Relaxed crystal structures

Ta2MnAl3 (R-3m), relaxed in r2SCAN+rVV10:
{"group": "R-3m", "cell": {"a": 5.071, "c": 12.221}, "sites": [["Ta", "6c", 0, 0, 0.3752], ["Mn", "3a", 0, 0, 0], ["Al", "9d", 0.5, 0, 0.5]]}

Ti4CoPd (P4/mmm), relaxed in r2SCAN+rVV10:
{"group": "P4/mmm", "cell": {"a": 3.022, "c": 9.868}, "sites": [["Ti", "2g", 0, 0, 0.3291], ["Ti", "2h", 0.5, 0.5, 0.1496], ["Co", "1a", 0, 0, 0], ["Pd", "1d", 0.5, 0.5, 0.5]]}

Ta2MnAl3 (P63/mmc), relaxed in r2SCAN+rVV10:
{"group": "P6_3/mmc", "cell": {"a": 5.073, "c": 8.144}, "sites": [["Ta", "4f", "1/3", "2/3", 0.0606], ["Mn", "2a", 0, 0, 0], ["Al", "6h", 0.8316, 0.6632, 0.25]]}
